Relaxed structures: Pnna SnWO4(010) on Cmcm Ta3N5(110)

2 cells of SnWO4(010) on 1 of Ta3N5(110), with [100] along [1-10]; the film is strained by +3.1% and −1.6% in the plane and −0.5% along its normal. The learned potential PET-MAD placed the film on the substrate, for up to three pairs of terminations. DFT then relaxed up to 6 Å on each side of the interface, with the rest of the substrate held and the rest of the film rigid, and the same atoms of each slab alone.

The interface (70 N, 64 O, 16 Sn, 42 Ta and 16 W atoms), relaxed in r2SCAN+rVV10:
208
Lattice="5.4743 0 0 0 10.272 0 0 0 61.44" pbc="T T F"
N 0.017 5.902 6.84
N 0.022 9.509 6.842
N 0.725 2.568 7.143
Ta 0.86 7.705 7.376
Ta 1.366 0.642 7.561
Ta 1.364 4.5 7.561
N 2.422 6.398 7.683
N 2.427 9.009 7.678
N 3.302 1.212 8.043
N 3.303 3.927 8.038
Ta 4.069 5.758 8.319
Ta 4.071 9.65 8.321
Ta 4.644 2.568 8.596
N 5.16 7.705 8.867
N 0.367 0.751 9.129
N 0.366 4.384 9.128
N 3.914 5.898 10.434
N 3.913 9.512 10.433
N 4.569 2.568 10.69
Ta 4.955 7.702 10.893
Ta 0.092 0.607 11.121
Ta 0.092 4.526 11.121
N 0.919 6.36 11.474
N 0.922 9.046 11.475
N 1.83 1.224 11.741
N 1.83 3.912 11.741
Ta 2.659 5.753 12.055
Ta 2.659 9.655 12.055
Ta 3.265 2.568 12.284
N 3.649 7.704 12.429
N 4.333 0.757 12.688
N 4.333 4.379 12.688
N 2.53 5.893 14.077
N 2.53 9.515 14.077
N 3.214 2.568 14.336
Ta 3.597 7.704 14.481
Ta 4.203 0.617 14.71
Ta 4.203 4.519 14.71
N 5.033 6.36 15.024
N 5.033 9.048 15.024
N 0.459 1.224 15.365
N 0.459 3.912 15.365
Ta 1.289 5.753 15.678
Ta 1.289 9.655 15.678
Ta 1.895 2.568 15.908
N 2.278 7.704 16.053
N 2.962 0.757 16.311
N 2.962 4.379 16.311
N 1.159 5.893 17.7
N 1.159 9.515 17.7
N 1.843 2.568 17.959
Ta 2.226 7.704 18.104
Ta 2.832 0.617 18.333
Ta 2.832 4.519 18.333
N 3.662 6.36 18.647
N 3.662 9.048 18.647
N 4.563 1.224 18.988
N 4.563 3.912 18.988
Ta 5.392 5.753 19.302
Ta 5.392 9.655 19.302
Ta 0.524 2.568 19.531
N 0.907 7.704 19.676
N 1.591 0.757 19.935
N 1.591 4.379 19.935
N 5.263 5.893 21.324
N 5.263 9.515 21.324
N 0.472 2.568 21.583
Ta 0.856 7.704 21.728
Ta 1.462 0.617 21.957
Ta 1.462 4.519 21.957
N 2.291 6.36 22.271
N 2.291 9.048 22.271
N 3.192 1.224 22.611
N 3.192 3.912 22.611
Ta 4.021 5.753 22.925
Ta 4.021 9.655 22.925
Ta 4.627 2.568 23.155
N 5.011 7.704 23.3
N 0.221 0.757 23.558
N 0.221 4.379 23.558
N 3.892 5.893 24.947
N 3.892 9.515 24.947
N 4.576 2.568 25.206
Ta 4.959 7.704 25.351
Ta 0.091 0.617 25.58
Ta 0.091 4.519 25.58
N 0.924 6.358 25.867
N 0.923 9.049 25.86
N 1.819 1.234 26.225
N 1.823 3.903 26.221
Ta 2.646 5.72 26.507
Ta 2.642 9.696 26.49
Ta 3.283 2.578 26.845
N 3.643 7.69 26.925
N 4.322 0.774 27.192
N 4.33 4.375 27.222
N 2.404 5.86 28.512
N 2.427 9.533 28.486
N 3.142 2.564 28.884
Ta 3.637 7.7 28.936
Ta 4.15 0.604 29.257
Ta 4.18 4.487 29.305
N 5.016 9.057 29.387
N 4.95 6.329 29.575
N 0.393 3.856 29.992
Ta 1.406 5.768 30.093
Ta 1.403 9.596 30.06
N 0.292 1.218 30.184
N 2.124 7.715 30.456
Ta 1.918 2.613 30.598
N 2.818 0.642 30.749
N 2.792 4.461 30.81
Sn 4.711 2.002 32.112
Sn 3.894 7.601 32.323
O 1.601 2.329 32.548
O 4.878 0.117 32.893
O 4.629 5.765 33.124
O 2.053 6.908 33.154
O 3.42 3.582 34.177
O 0.661 3.992 34.274
O 3.515 8.6 34.312
O 0.724 8.955 34.359
W 1.722 2.61 34.606
W 4.494 10.111 34.689
O 3.148 1.039 34.839
W 4.401 5.016 34.758
W 1.673 7.531 34.83
O 0.446 1.358 34.964
O 3.075 6.047 35.412
O 0.333 6.454 35.375
O 2.054 3.126 36.346
O 4.852 4.234 36.471
O 2.152 8.303 36.517
O 4.823 9.543 36.461
Sn 4.064 2.63 37.611
Sn 1.323 4.84 37.619
Sn 4.064 7.766 37.611
Sn 1.323 9.976 37.619
O 0.533 3.206 38.822
O 3.26 4.262 38.826
O 0.533 8.342 38.822
O 3.26 9.398 38.826
O 4.772 1.135 39.942
O 4.772 6.271 39.942
O 2.029 1.163 39.972
O 2.029 6.299 39.972
W 0.892 2.463 40.521
W 3.629 5.032 40.515
W 0.892 7.599 40.521
W 3.629 10.168 40.515
O 2.036 3.702 41.092
O 4.768 3.732 41.063
O 2.036 8.838 41.092
O 4.768 8.868 41.063
O 3.27 0.64 42.213
O 0.522 1.692 42.208
O 3.27 5.776 42.213
O 0.522 6.828 42.208
Sn 1.326 0.059 43.425
Sn 4.065 2.276 43.415
Sn 1.326 5.195 43.425
Sn 4.065 7.412 43.415
O 4.869 0.642 44.628
O 2.123 1.702 44.624
O 4.869 5.778 44.628
O 2.123 6.838 44.624
O 3.358 3.77 45.747
O 3.358 8.906 45.747
O 0.624 3.74 45.774
O 0.624 8.877 45.774
W 1.762 2.442 46.322
W 4.5 5.011 46.32
W 1.762 7.577 46.322
W 4.5 10.147 46.32
O 0.617 1.204 46.896
O 3.358 1.17 46.866
O 0.617 6.34 46.896
O 3.358 6.306 46.866
O 2.13 3.209 48.013
O 4.863 4.269 48.017
O 2.13 8.345 48.013
O 4.863 9.405 48.017
Sn 4.064 2.63 49.221
Sn 1.323 4.84 49.229
Sn 4.064 7.766 49.221
Sn 1.323 9.976 49.229
O 0.532 3.19 50.381
O 3.26 4.271 50.44
O 0.532 8.326 50.381
O 3.26 9.407 50.44
O 5.082 0.984 51.548
O 2.369 1.457 51.513
O 5.082 6.12 51.548
O 2.369 6.593 51.513
W 1.009 2.451 52.075
W 3.794 4.984 52.105
W 1.009 7.588 52.075
W 3.794 10.12 52.105
O 4.739 3.579 52.631
O 4.739 8.715 52.631
O 1.876 3.991 52.677
O 1.876 9.127 52.677
O 0.835 1.684 53.732
O 0.835 6.82 53.732
O 3.421 0.512 53.773
O 3.421 5.648 53.773
Sn 1.581 5.076 54.593
Sn 1.581 10.212 54.593

The strained slab of Pnna SnWO4(010) alone (64 O, 16 Sn and 16 W atoms), relaxed in r2SCAN+rVV10:
96
Lattice="5.4743 0 0 0 10.272 0 0 0 35.84" pbc="T T F"
Sn 3.818 2.377 6.769
Sn 3.824 7.555 6.779
O 4.552 0.619 7.594
O 1.979 1.805 7.559
O 4.546 5.777 7.595
O 1.985 6.957 7.558
O 3.496 3.472 8.668
O 0.623 3.86 8.678
O 3.496 8.609 8.684
O 0.623 8.995 8.688
W 1.598 2.479 9.226
W 1.598 7.612 9.23
W 4.381 5.02 9.262
W 4.384 10.158 9.273
O 3.013 0.873 9.819
O 0.301 1.334 9.78
O 3.009 6.004 9.817
O 0.302 6.467 9.78
O 2.124 3.2 10.886
O 4.854 4.269 10.949
O 2.122 8.333 10.892
O 4.855 9.409 10.957
Sn 4.056 2.623 12.113
Sn 1.315 4.834 12.121
Sn 4.056 7.759 12.113
Sn 1.315 9.97 12.121
O 0.525 3.2 13.324
O 3.252 4.255 13.328
O 0.525 8.336 13.324
O 3.252 9.391 13.328
O 4.764 1.128 14.444
O 4.764 6.264 14.444
O 2.021 1.156 14.474
O 2.021 6.292 14.474
W 0.884 2.456 15.023
W 3.621 5.025 15.017
W 0.884 7.592 15.023
W 3.621 10.161 15.017
O 2.028 3.696 15.594
O 4.76 3.725 15.565
O 2.028 8.832 15.594
O 4.76 8.861 15.565
O 3.262 0.633 16.715
O 0.514 1.685 16.71
O 3.262 5.769 16.715
O 0.514 6.821 16.71
Sn 1.318 0.052 17.928
Sn 4.057 2.27 17.917
Sn 1.318 5.188 17.928
Sn 4.057 7.406 17.917
O 4.861 0.635 19.13
O 2.115 1.695 19.126
O 4.861 5.771 19.13
O 2.115 6.831 19.126
O 3.35 3.763 20.249
O 3.35 8.899 20.249
O 0.616 3.734 20.276
O 0.616 8.87 20.276
W 1.754 2.435 20.824
W 4.492 5.004 20.822
W 1.754 7.571 20.824
W 4.492 10.14 20.822
O 0.609 1.197 21.398
O 3.35 1.163 21.368
O 0.609 6.333 21.398
O 3.35 6.3 21.368
O 2.122 3.202 22.515
O 4.855 4.262 22.519
O 2.122 8.338 22.515
O 4.855 9.398 22.519
Sn 4.056 2.623 23.723
Sn 1.315 4.834 23.731
Sn 4.056 7.759 23.723
Sn 1.315 9.97 23.731
O 0.524 3.183 24.883
O 3.252 4.264 24.942
O 0.524 8.319 24.883
O 3.252 9.4 24.942
O 2.361 1.45 26.015
O 2.361 6.586 26.015
O 5.074 0.977 26.051
O 5.074 6.113 26.051
W 1.001 2.445 26.577
W 3.786 4.978 26.607
W 1.001 7.581 26.577
W 3.786 10.114 26.607
O 4.731 3.573 27.133
O 4.731 8.709 27.133
O 1.868 3.984 27.179
O 1.868 9.12 27.179
O 0.827 1.677 28.234
O 0.827 6.813 28.234
O 3.413 0.506 28.276
O 3.413 5.642 28.276
Sn 1.573 5.069 29.095
Sn 1.573 10.205 29.095
